Relaxed structures: P63/mcm Hf5Ge3(10-11) on Fm-3m CoSi2(110)

2 cells of Hf5Ge3(10-11) on 7 of CoSi2(110), with [11-2-3] along [1-11]; the film is strained by +4.9% and −4.7% in the plane and +0.5% along its normal. The learned potential PET-MAD placed the film on the substrate, for up to three pairs of terminations. DFT then relaxed up to 6 Å on each side of the interface, with the rest of the substrate held and the rest of the film rigid, and the same atoms of each slab alone.

The interface (49 Co, 36 Ge, 60 Hf and 98 Si atoms), relaxed in r2SCAN+rVV10:
243
Lattice="-7.5065 5.3079 0 -11.2598 -10.6159 0 0 0 38.4" pbc="T T F"
Co -15.018 -5.305 6.79
Co -11.264 -5.305 6.79
Co -7.511 -5.305 6.79
Co -11.264 0.003 6.79
Co -7.511 0.003 6.79
Co -3.758 0.003 6.79
Co -0.005 0.003 6.79
Si -16.893 -6.584 6.854
Si -13.14 -6.584 6.854
Si -9.386 -6.584 6.854
Si -16.892 -4.029 6.859
Si -13.139 -4.029 6.859
Si -9.386 -4.029 6.859
Si -5.633 -4.029 6.859
Si -13.14 -1.276 6.854
Si -9.387 -1.276 6.854
Si -5.633 -1.276 6.854
Si -1.88 -1.276 6.854
Si -9.386 1.279 6.859
Si -5.633 1.279 6.859
Si -1.879 1.279 6.859
Si -11.26 -9.294 8.633
Si -15.013 -6.623 8.633
Si -11.26 -6.623 8.633
Si -7.507 -6.623 8.633
Si -15.013 -3.986 8.633
Si -11.26 -3.986 8.633
Si -7.506 -3.986 8.633
Si -11.26 -1.315 8.633
Si -7.507 -1.315 8.633
Si -3.753 -1.315 8.633
Si -11.26 1.322 8.633
Si -7.506 1.322 8.633
Si -3.753 1.322 8.633
Si -7.507 3.992 8.633
Co -13.137 -7.959 8.66
Co -9.384 -7.959 8.66
Co -13.137 -2.651 8.66
Co -9.384 -2.651 8.66
Co -5.631 -2.651 8.66
Co -9.384 2.656 8.66
Co -5.631 2.656 8.66
Si -16.89 -6.629 10.535
Si -13.137 -6.629 10.535
Si -9.383 -6.629 10.535
Co -15.015 -5.307 10.501
Co -11.262 -5.307 10.501
Co -7.508 -5.307 10.501
Si -16.89 -3.981 10.534
Si -13.137 -3.981 10.534
Si -9.384 -3.981 10.534
Si -5.63 -3.981 10.534
Si -13.137 -1.321 10.535
Si -9.383 -1.321 10.535
Si -5.63 -1.321 10.535
Si -1.877 -1.321 10.535
Co -11.262 0 10.501
Co -7.509 0 10.501
Co -3.755 0 10.501
Co -0.002 0.001 10.501
Si -9.384 1.327 10.534
Si -5.63 1.327 10.534
Si -1.877 1.327 10.534
Si -11.26 -9.289 12.384
Co -13.136 -7.962 12.384
Co -9.383 -7.962 12.384
Si -15.013 -6.635 12.384
Si -11.26 -6.635 12.384
Si -7.506 -6.635 12.384
Si -15.013 -3.981 12.384
Si -11.26 -3.981 12.384
Si -7.507 -3.981 12.384
Co -13.136 -2.654 12.384
Co -9.383 -2.654 12.384
Co -5.63 -2.654 12.384
Si -11.26 -1.327 12.384
Si -7.506 -1.327 12.384
Si -3.753 -1.327 12.384
Si -11.26 1.327 12.384
Si -7.507 1.327 12.384
Si -3.753 1.327 12.384
Co -9.383 2.654 12.384
Co -5.63 2.654 12.384
Si -7.507 3.981 12.384
Si -13.139 -6.621 14.215
Si -9.392 -3.988 14.238
Si -5.638 -1.291 14.232
Si -1.883 1.327 14.23
Co -7.509 5.301 14.235
Si -9.385 -6.643 14.253
Co -15.038 -5.309 14.265
Co -11.249 -5.323 14.275
Co -7.472 -5.321 14.282
Si -16.889 -3.973 14.267
Si -13.134 -4.005 14.258
Si -5.607 -3.939 14.264
Si -13.087 -1.37 14.26
Si -9.386 -1.323 14.251
Si -1.899 -1.338 14.281
Co -11.264 0.011 14.271
Co -7.527 0.031 14.3
Co -3.759 0.013 14.308
Si -9.396 1.362 14.292
Si -5.649 1.35 14.29
Si -5.646 3.959 14.28
Si -7.436 -6.837 15.93
Si -11.269 -9.237 16.027
Si -7.497 -3.836 16.002
Co -13.193 -7.931 16.061
Si -15.037 -6.6 16.122
Si -11.249 -6.635 16.148
Co -9.427 -2.657 16.116
Co -5.608 -2.533 16.122
Si -11.287 -1.305 16.132
Si -11.248 1.327 16.127
Si -7.586 4.023 16.109
Co -9.344 -7.958 16.173
Si -14.995 -4.061 16.208
Si -11.267 -4.09 16.205
Co -13.085 -2.774 16.195
Si -7.522 -1.272 16.183
Si -7.558 1.292 16.222
Si -3.769 1.31 16.173
Co -9.398 2.672 16.235
Si -3.737 -1.236 16.268
Co -5.648 2.634 16.271
Co -7.536 -5.403 17.575
Si -17.001 -6.298 17.7
Si -13.15 -9.251 17.846
Si -13.172 -6.681 17.85
Si -9.397 -4.149 17.845
Si -5.606 -3.936 17.78
Co -11.368 -10.458 17.891
Si -9.443 -1.372 17.869
Si -13.148 -1.341 17.867
Si -5.704 1.125 17.933
Si -9.425 -6.641 18.102
Si -16.845 -3.914 18.077
Si -5.593 -1.381 18.145
Si -1.949 -1.312 18.131
Co -11.298 0.027 18.076
Si -9.424 1.369 18.074
Co -11.318 -5.444 18.175
Co -15.024 -5.321 18.202
Si -13.098 -3.986 18.176
Co -7.555 -0.084 18.224
Co -3.73 0.102 18.384
Hf -4.787 2.957 19.612
Hf -6.83 -5.008 19.792
Ge -8.91 -3.039 19.919
Ge -6.958 4.764 19.936
Hf -11.055 -8.258 19.977
Hf -3.951 -3.177 20.07
Ge -11.999 -0.99 20.129
Ge -2.567 1.794 20.143
Hf -9.269 -0.305 20.248
Hf -13.332 -5.806 20.276
Ge -6.715 0.911 20.361
Ge -8.588 -7.107 20.595
Hf -6.559 -1.791 20.821
Hf -15.945 -4.478 20.906
Hf -1.925 -0.633 21.089
Hf -11.339 -3.315 21.241
Ge -11.133 -5.951 21.822
Ge -9.33 2.058 21.82
Hf -6.624 3.172 21.907
Hf -8.581 -4.731 21.982
Hf -4.591 0.863 22.084
Ge -15.201 -6.788 22.24
Ge -5.867 -4.077 22.233
Hf -13.987 -1.746 22.181
Hf -12.769 -8.119 22.514
Hf -10.999 -0.123 22.544
Ge -10.922 -10.058 22.554
Ge -9.109 -2.054 22.65
Hf -7.679 0.282 23.192
Hf -9.577 -7.704 23.303
Hf -13.534 -4.839 23.321
Hf -4.157 -2.177 23.28
Ge -12.114 -2.471 23.909
Ge -2.728 0.166 23.865
Hf -10.248 -4.43 24.049
Hf -8.351 3.545 24.012
Ge -7.877 -5.726 24.396
Hf -16.649 -5.542 24.404
Hf -7.28 -2.849 24.439
Ge -5.997 2.218 24.367
Hf -14.511 -7.84 24.724
Hf -12.653 0.155 24.731
Ge -11.908 -6.659 24.783
Ge -10.02 1.317 24.762
Hf -11.827 -9.323 25.416
Hf -9.95 -1.361 25.416
Hf -14.612 -2.69 25.506
Hf -5.228 -0.036 25.506
Ge -14.529 -5.352 26.103
Ge -5.146 -2.698 26.103
Hf -11.925 -4.182 26.161
Hf -2.542 -1.528 26.161
Hf -9.792 -6.488 26.481
Hf -7.915 1.474 26.481
Ge -9.181 -3.65 26.557
Ge -7.304 4.312 26.557
Hf -6.832 -4.958 26.885
Hf -4.955 3.004 26.885
Ge -12.42 -1.579 27.006
Ge -3.037 1.075 27.006
Hf -12.898 -7.175 27.633
Hf -11.021 0.787 27.633
Hf -16.902 -4.35 27.651
Hf -7.518 -1.696 27.651
Ge -8.013 -7.317 28.297
Ge -6.136 0.645 28.297
Hf -13.605 -3.933 28.358
Hf -4.221 -1.279 28.358
Ge -11.206 -5.205 28.685
Ge -9.329 2.757 28.685
Hf -10.608 -2.405 28.782
Hf -1.225 0.248 28.782
Ge -15.256 -6.133 29.063
Hf -8.471 -4.645 29.087
Ge -5.873 -3.479 29.063
Hf -6.594 3.317 29.087
Hf -13.288 -0.89 29.659
Hf -3.905 1.764 29.659
Hf -10.462 -7.469 29.887
Hf -8.585 0.492 29.887
Ge -17.921 -4.883 30.633
Ge -8.538 -2.229 30.633
Hf -13.125 -6.018 30.714
Hf -15.335 -3.731 30.701
Hf -3.741 -3.364 30.714
Hf -5.952 -1.077 30.701
Ge -12.556 -3.206 30.939
Ge -3.173 -0.552 30.939
Ge -8.223 -6.335 31.336
Hf -10.244 -4.537 31.285
Ge -6.347 1.627 31.336
Hf -8.368 3.425 31.285
Hf -12.81 -8.955 31.512
Hf -10.934 -0.993 31.512
Hf -16.055 -6.741 31.67
Hf -6.672 -4.088 31.67

The strained slab of P63/mcm Hf5Ge3(10-11) alone (36 Ge and 60 Hf atoms), relaxed in r2SCAN+rVV10:
96
Lattice="-7.5065 5.3079 0 -11.2598 -10.6159 0 0 0 25.6" pbc="T T F"
Hf -6.8 -4.86 6.807
Hf -4.923 3.102 6.807
Ge -18.135 -5.608 6.895
Ge -8.751 -2.954 6.896
Ge -13.815 -8.745 7.139
Ge -11.938 -0.784 7.138
Hf -11.042 -8.308 7.441
Hf -9.165 -0.346 7.441
Ge -8.529 -7.217 7.541
Hf -13.498 -6.049 7.481
Hf -4.115 -3.395 7.481
Ge -6.652 0.745 7.541
Hf -15.982 -4.517 8.331
Hf -11.253 -3.124 8.34
Hf -6.599 -1.863 8.331
Hf -1.869 -0.471 8.34
Ge -11.221 -5.868 8.902
Hf -8.605 -4.774 8.927
Ge -9.344 2.094 8.902
Hf -6.729 3.188 8.927
Hf -13.942 -1.722 9.202
Hf -4.559 0.932 9.202
Ge -15.288 -6.867 9.44
Ge -5.905 -4.213 9.44
Hf -12.835 -8.092 9.715
Hf -10.958 -0.13 9.715
Ge -10.957 -10.053 9.771
Ge -9.08 -2.092 9.771
Hf -9.587 -7.697 10.411
Hf -13.554 -4.886 10.435
Hf -4.17 -2.232 10.435
Hf -7.71 0.265 10.411
Ge -12.15 -2.508 11.019
Ge -2.766 0.146 11.019
Hf -10.23 -4.429 11.127
Hf -8.353 3.533 11.127
Ge -7.866 -5.742 11.46
Ge -5.989 2.22 11.46
Hf -16.677 -5.546 11.576
Hf -7.294 -2.892 11.576
Hf -14.512 -7.861 11.902
Ge -11.911 -6.662 11.927
Hf -12.635 0.101 11.902
Ge -10.034 1.3 11.927
Hf -11.841 -9.345 12.545
Hf -9.964 -1.383 12.545
Hf -14.626 -2.712 12.635
Hf -5.242 -0.059 12.635
Ge -14.543 -5.374 13.232
Ge -5.16 -2.72 13.232
Hf -11.939 -4.204 13.29
Hf -2.556 -1.55 13.29
Hf -9.806 -6.51 13.61
Hf -7.929 1.452 13.61
Ge -9.195 -3.672 13.686
Ge -7.318 4.29 13.686
Hf -6.846 -4.98 14.015
Hf -4.969 2.982 14.015
Ge -12.434 -1.601 14.135
Ge -3.051 1.053 14.135
Hf -12.912 -7.197 14.763
Hf -16.916 -4.372 14.78
Hf -7.532 -1.718 14.78
Hf -11.036 0.765 14.763
Ge -8.027 -7.34 15.426
Ge -6.15 0.622 15.426
Hf -13.619 -3.955 15.487
Hf -4.236 -1.301 15.487
Ge -11.22 -5.227 15.815
Ge -9.343 2.735 15.815
Hf -10.622 -2.428 15.911
Hf -1.239 0.226 15.911
Ge -15.27 -6.155 16.192
Hf -8.485 -4.667 16.216
Ge -5.887 -3.501 16.192
Hf -6.608 3.295 16.216
Hf -13.302 -0.912 16.788
Hf -3.919 1.742 16.788
Hf -10.476 -7.492 17.016
Hf -8.6 0.47 17.016
Hf -13.139 -6.04 17.843
Ge -17.935 -4.905 17.762
Hf -15.35 -3.753 17.831
Hf -3.755 -3.386 17.843
Ge -8.552 -2.251 17.762
Hf -5.966 -1.1 17.831
Ge -12.57 -3.228 18.068
Ge -3.187 -0.574 18.068
Hf -10.258 -4.559 18.414
Hf -8.382 3.403 18.414
Ge -8.237 -6.357 18.465
Ge -6.361 1.605 18.465
Hf -12.824 -8.977 18.642
Hf -10.948 -1.015 18.642
Hf -16.069 -6.764 18.799
Hf -6.686 -4.11 18.799
